Relaxed crystal structures

CsCr2F6 (P-1), relaxed in r2SCAN+U:
{"group": "P-1", "cell": {"a": 7.261, "b": 7.278, "c": 7.495, "alpha": 90.13, "beta": 118.03, "gamma": 119.83}, "sites": [["Cs", "2i", 0.2622, 0.632, 0.3772], ["Cr", "1a", 0, 0, 0], ["Cr", "1b", 0, 0, 0.5], ["Cr", "1d", 0.5, 0, 0], ["Cr", "1e", 0.5, 0.5, 0], ["F", "2i", 0.088, 0.0509, 0.2887], ["F", "2i", 0.2434, 0.3095, 0.6477], ["F", "2i", 0.2433, 0.3111, 0.0745], ["F", "2i", 0.2511, 0.9394, 0.0833], ["F", "2i", 0.2542, 0.9448, 0.6459], ["F", "2i", 0.3533, 0.6772, 0.9294]]}

LiCr2F6 (Pc), relaxed in r2SCAN+U:
{"group": "Pc", "cell": {"a": 4.649, "b": 4.657, "c": 10.334, "beta": 114.69}, "sites": [["Li", "2a", 0, 0.2325, 0], ["Cr", "2a", 0.3264, 0.264, 0.3356], ["Cr", "2a", 0.6622, 0.2547, 0.6714], ["F", "2a", 0.0459, 0.0184, 0.8447], ["F", "2a", 0.2717, 0.4721, 0.4803], ["F", "2a", 0.3679, 0.0562, 0.18], ["F", "2a", 0.6239, 0.4435, 0.8355], ["F", "2a", 0.6704, 0.0782, 0.4939], ["F", "2a", 0.9817, 0.4458, 0.1767]]}

AgPdCrF6 (P42nm), relaxed in r2SCAN+U:
{"group": "P4_2nm", "cell": {"a": 5.027, "c": 9.858}, "sites": [["Ag", "2a", 0, 0, 0], ["Pd", "2a", 0, 0, 0.3263], ["Cr", "2a", 0, 0, 0.6644], ["F", "4c", 0.3267, 0.3267, 0.0132], ["F", "4c", 0.305, 0.305, 0.3009], ["F", "4c", 0.2697, 0.2697, 0.6756]]}
